Relaxed point defects in Ag2InAlTe4 (I-4)

Each is one defect in a periodic cell, named by the atoms that it adds and removes. Nearby atoms may have rearranged, and its site needn't be the most stable one. Unless it was free, the lattice is the bulk crystal's, which may come from another functional.

One Te vacancy (Ag12Al6In6Te23, charge +2), relaxed in r2SCAN+rVV10:
47
Lattice="-9.61 3.2033 -6.2004 -3.2033 9.61 6.2004 3.2033 9.61 -6.2004" pbc="T T T"
Ag -6.34 9.59 -9.287
Te -1.702 11.312 -7.852
Te -4.737 14.407 -7.873
Te -8.053 11.249 -7.838
Te -8.072 17.669 -7.835
Te -4.668 7.984 -7.7
In -6.344 12.813 -6.277
In -6.455 6.37 -6.212
Ag -9.548 9.607 -6.217
In -0.028 12.835 -6.2
Ag -9.406 15.985 -6.154
Ag -3.101 9.713 -6.139
Te -4.895 17.569 -4.679
Te -4.843 4.77 -4.577
Te -7.952 8.072 -4.589
Te -4.896 11.122 -4.584
Te 1.523 11.136 -4.598
Te -1.612 14.524 -4.593
Te -7.969 20.913 -4.612
Te -1.519 8.111 -4.524
Te -7.958 14.331 -4.499
Al -6.891 16.428 -3.549
Ag -2.822 12.397 -3.443
Ag -9.638 6.408 -3.163
Al -6.425 3.24 -3.132
Ag -3.18 6.415 -3.084
Al -6.405 9.57 -3.108
Ag -9.805 12.785 -3.074
Al -0.001 15.967 -3.104
Al 0.03 9.655 -3.031
Te -1.601 17.582 -1.755
Te -7.927 11.214 -1.742
Te -1.534 4.788 -1.585
Te -4.873 8.061 -1.633
Te -11.368 14.443 -1.572
Te -1.439 11.164 -1.489
Ag -6.416 6.408 -0.066
In -9.615 9.718 -0.113
In -3.176 9.55 -0.004
Ag -0.109 19.147 -0.011
Ag -6.756 12.367 0.381
In -2.632 16.379 0.475
Te -1.661 7.846 1.594
Te -4.662 11.26 1.635
Te -1.539 14.193 1.691
Ag -6.509 9.707 3.006
Al -3.247 12.828 3.187

One Te vacancy (Ag12Al6In6Te23), relaxed in r2SCAN+rVV10:
47
Lattice="-9.61 3.2033 -6.2004 -3.2033 9.61 6.2004 3.2033 9.61 -6.2004" pbc="T T T"
Ag -6.553 9.507 -9.507
Al -3.203 12.813 -9.296
Te -4.734 8.035 -7.86
Te -8.021 11.239 -7.834
Te -1.672 11.26 -7.829
Te -4.722 14.367 -7.812
Te -8.093 17.634 -7.798
In -6.4 6.439 -6.238
Ag -9.586 9.635 -6.206
In -6.459 12.897 -6.16
In -6.42 19.183 -6.173
Ag -3.249 9.681 -6.149
Ag -9.581 16.124 -5.979
Te -1.532 8.07 -4.696
Te -7.934 8.098 -4.574
Te 1.558 11.121 -4.593
Te -1.53 14.529 -4.577
Te -7.965 20.896 -4.581
Te -4.857 4.791 -4.549
Te -4.905 11.21 -4.517
Te -4.778 17.574 -4.526
Te -7.763 14.652 -4.378
Ag -2.777 12.432 -3.354
Al 0.026 9.522 -3.159
Ag -9.572 12.934 -3.154
Ag -9.61 6.41 -3.118
Ag -3.127 6.469 -3.114
Al -6.389 9.602 -3.066
Al 0.008 16.048 -3.044
Al -6.12 16.097 -2.795
Te -7.987 11.145 -1.661
Te -11.307 14.516 -1.653
Te -1.506 4.771 -1.618
Te -4.857 8.063 -1.608
Te -1.324 11.1 -1.496
Te -1.573 17.442 -1.517
In -3.9 15.861 -0.684
In -3.186 3.206 -0.012
Ag -6.414 6.42 -0.004
In -3.148 9.588 0.001
Ag -6.732 12.424 0.36
Te -1.957 14.475 1.335
Te -4.668 11.271 1.643
Te -1.613 7.932 1.662
Al -3.154 12.917 3.036
Ag -6.285 9.599 3.168
Ag -3.204 9.606 6.158

One Te vacancy (Ag12Al6In6Te23, charge -2), relaxed in r2SCAN+rVV10:
47
Lattice="-9.61 3.2033 -6.2004 -3.2033 9.61 6.2004 3.2033 9.61 -6.2004" pbc="T T T"
Ag -6.142 9.432 -9.184
Te -8.04 11.176 -7.875
Te -1.658 11.21 -7.841
Te -4.665 14.34 -7.845
Te -8.072 17.739 -7.808
In -6.35 6.384 -6.204
In -6.423 12.761 -6.225
Ag -3.209 9.597 -6.126
In -0.095 12.795 -6.11
Ag -3.205 16.03 -6.138
Te -8.055 14.502 -4.766
Te -4.708 4.637 -4.72
Te -7.883 8.121 -4.568
Te -1.467 8.063 -4.584
Te -7.925 20.879 -4.558
Te 1.538 11.124 -4.531
Te -4.764 11.26 -4.489
Te -4.906 17.479 -4.499
Te -1.681 14.439 -4.403
Al -6.312 3.2 -3.148
Ag -9.599 6.438 -3.09
Ag -3.169 6.398 -3.142
Al -6.342 9.679 -3.063
Ag -9.507 12.786 -3.101
Al -6.198 15.47 -3.096
Al -0.04 9.587 -3.048
Ag -4.225 13.791 -3.046
Al -0.102 16.07 -3.02
Te -1.637 11.217 -1.742
Te -1.545 4.679 -1.56
Te -4.869 8.046 -1.601
Te -7.651 17.291 -1.597
Te -7.711 11.306 -1.509
Te -11.297 14.349 -1.531
Te -1.74 17.367 -1.48
Ag -5.829 13.756 -0.785
Ag -0.167 12.888 -0.093
Ag -0.016 6.412 0.009
In -9.488 9.641 0.009
In -3.184 9.667 0.007
In -3.651 15.393 -0.043
Ag -0.134 19.079 0.01
Te -4.791 11.44 1.498
Te -1.697 7.927 1.662
Te -1.598 14.318 1.808
Ag -6.259 9.575 3.023
Al -3.158 12.726 3.147

One Te vacancy (Ag12Al6In6Te23, charge -4), relaxed in r2SCAN+rVV10:
47
Lattice="-9.61 3.2033 -6.2004 -3.2033 9.61 6.2004 3.2033 9.61 -6.2004" pbc="T T T"
Ag -6.22 9.563 -9.266
Ag -6.433 15.924 -9.237
Te -8.083 17.751 -7.873
Te -4.564 7.887 -7.772
Te -8.02 11.121 -7.78
Te -1.552 11.258 -7.847
Te -4.622 14.289 -7.818
In -6.357 6.421 -6.216
In -6.349 12.73 -6.179
Ag -3.157 9.752 -6.125
Ag -3.165 15.978 -6.101
In -6.282 19.15 -6.131
Te -8.118 14.424 -4.82
Te -4.748 4.664 -4.697
Te -1.446 8.044 -4.654
Te -7.905 20.929 -4.628
Te -7.915 8.047 -4.503
Te 1.569 11.053 -4.548
Te -4.744 11.258 -4.389
Te -4.983 17.322 -4.429
Te -2.07 14.434 -4.052
Ag -3.08 6.359 -3.16
Ag -9.51 12.619 -3.182
Al -6.282 3.112 -3.12
Al 0.08 9.483 -3.102
Al -6.321 9.613 -3.072
Al -6.517 15.499 -2.953
Al -0.263 16.028 -2.987
Ag -4.286 14.398 -2.479
Te -1.322 4.649 -1.784
Te -1.6 11.062 -1.844
Te -11.167 14.388 -1.663
Te -4.853 7.958 -1.601
Te -7.739 11.199 -1.523
Te -1.626 17.567 -1.43
Ag -6.347 13.809 -0.86
Ag -0.122 12.778 -0.287
In -3.503 15.484 -0.123
Ag -0.017 6.292 0.02
In -3.133 9.594 -0.028
Ag -12.79 12.844 -0.035
In -3.254 3.56 0.237
Te -4.707 11.377 1.457
Te -1.768 7.774 1.639
Te -1.43 14.307 1.597
Ag -6.303 9.547 2.984
Al -3.007 12.759 2.966

One Te vacancy (Ag12Al6In6Te23, charge -3, atomic moments summing to 0.6 μB), relaxed in r2SCAN+rVV10:
47
Lattice="-9.61 3.2033 -6.2004 -3.2033 9.61 6.2004 3.2033 9.61 -6.2004" pbc="T T T"
Ag -6.436 16.028 -9.256
Ag -6.177 9.474 -9.225
Te -4.508 7.787 -7.76
Te -8.022 11.143 -7.837
Te -1.661 11.192 -7.85
Te -4.67 14.335 -7.83
Te -8.11 17.732 -7.794
In -6.359 6.423 -6.183
In -6.41 12.764 -6.192
In -0.101 12.822 -6.09
Ag -3.21 16.015 -6.115
Ag -3.203 9.642 -6.047
Te -8.091 14.48 -4.763
Te -4.726 4.647 -4.715
Te -1.421 7.972 -4.675
Te -7.908 20.891 -4.576
Te -7.892 8.121 -4.51
Te 1.551 11.083 -4.531
Te -4.743 11.322 -4.409
Te -4.947 17.359 -4.411
Te -1.753 14.426 -4.322
Ag -3.145 6.403 -3.157
Al -6.316 3.187 -3.132
Al -0.008 9.488 -3.1
Ag -9.516 12.737 -3.092
Al -6.328 9.696 -3.04
Al -6.35 15.43 -2.955
Al -0.12 16.066 -3.013
Ag -4.161 14.007 -2.833
Te -1.618 11.116 -1.799
Te -1.508 4.667 -1.6
Te -4.871 8.019 -1.592
Te -11.257 14.393 -1.56
Te -7.72 11.292 -1.486
Te -1.66 17.482 -1.497
Ag -6.063 13.767 -0.859
In -3.54 15.33 -0.275
Ag -0.201 12.818 -0.14
Ag -0.01 6.368 0.016
In -3.174 9.644 0.003
Ag -0.048 19.137 0.005
In -9.455 9.565 0.058
Te -4.771 11.433 1.482
Te -1.696 7.89 1.654
Te -1.581 14.319 1.731
Ag -6.289 9.57 2.969
Al -3.13 12.752 3.103

One Te vacancy (Ag12Al6In6Te23, charge -1, atomic moments summing to 0.6 μB), relaxed in r2SCAN+rVV10:
47
Lattice="-9.61 3.2033 -6.2004 -3.2033 9.61 6.2004 3.2033 9.61 -6.2004" pbc="T T T"
Ag -6.257 9.46 -9.262
Te -4.655 14.341 -7.867
Te -8.029 11.165 -7.845
Te -1.668 11.207 -7.844
Te -8.077 17.707 -7.8
In -6.399 6.407 -6.206
In -6.368 12.76 -6.222
Ag -3.221 9.625 -6.097
In -0.105 12.776 -6.106
Ag -3.184 15.996 -6.15
Te -4.731 4.658 -4.75
Te -7.985 14.465 -4.672
Te -1.487 7.977 -4.65
Te -7.892 8.144 -4.552
Te -7.921 20.867 -4.578
Te 1.541 11.103 -4.547
Te -4.875 17.426 -4.468
Te -4.73 11.329 -4.404
Te -1.687 14.423 -4.379
Al -6.31 3.188 -3.167
Ag -9.603 6.425 -3.099
Ag -3.206 6.381 -3.136
Al -0.013 9.512 -3.103
Al -6.335 9.69 -3.051
Ag -9.513 12.752 -3.07
Al -6.239 15.56 -2.983
Al -0.082 16.05 -3.033
Ag -4.144 13.837 -2.816
Te -1.594 11.156 -1.765
Te -1.575 4.699 -1.551
Te -4.872 8.039 -1.599
Te -11.312 14.395 -1.593
Te -7.731 17.374 -1.6
Te -7.746 11.266 -1.478
Te -1.697 17.437 -1.531
Ag -5.832 13.712 -0.654
In -3.524 15.49 -0.205
Ag -0.097 12.773 -0.08
Ag -0.032 6.412 0.022
In -9.503 9.581 0.035
In -3.189 9.665 -0.007
Ag -0.074 19.12 -0.003
Te -4.82 11.487 1.431
Te -1.705 7.94 1.669
Te -1.641 14.289 1.68
Ag -6.284 9.632 2.978
Al -3.217 12.766 3.117

One Te vacancy (Ag12Al6In6Te23, charge +1, atomic moments summing to 0.6 μB), relaxed in r2SCAN+rVV10:
47
Lattice="-9.61 3.2033 -6.2004 -3.2033 9.61 6.2004 3.2033 9.61 -6.2004" pbc="T T T"
Ag -6.353 9.472 -9.38
Te -8.036 11.259 -7.893
Te -1.707 11.297 -7.896
Te -4.748 14.411 -7.889
Te -8.105 17.69 -7.84
Te -4.679 7.944 -7.726
Ag -9.508 9.592 -6.282
In -6.316 12.772 -6.286
In -6.473 6.352 -6.244
Ag -3.081 9.675 -6.181
Ag -9.135 16.041 -5.868
Te -5.003 17.545 -4.697
Te -4.836 4.794 -4.577
Te -7.944 8.074 -4.592
Te -4.826 11.112 -4.583
Te 1.487 11.136 -4.597
Te -1.625 14.493 -4.635
Te -7.949 20.911 -4.646
Te -1.524 8.146 -4.507
Te -7.855 14.164 -4.35
Al -7.245 16.588 -3.828
Ag -2.767 12.379 -3.352
Al -6.423 3.248 -3.156
Ag -9.671 6.427 -3.173
Ag -3.162 6.446 -3.073
Al -6.372 9.574 -3.129
Ag -9.921 12.749 -3.059
Al -0.063 16 -3.134
Al -0.065 9.698 -2.999
Te -7.907 11.236 -1.783
Te -1.791 17.413 -1.836
Te -1.515 4.753 -1.622
Te -4.861 8.089 -1.608
Te -11.444 14.35 -1.472
Te -1.326 11.281 -1.345
In -9.581 9.729 -0.165
Ag -6.437 6.435 -0.065
Ag -0.304 18.992 -0.057
In -3.235 3.217 -0.041
In -3.142 9.61 0.004
Ag -6.741 12.41 0.342
In -2.072 16.887 0.995
Te -1.657 7.8 1.534
Te -4.689 11.255 1.634
Te -1.651 14.114 1.589
Ag -6.527 9.663 2.955
Al -3.193 12.767 3.188
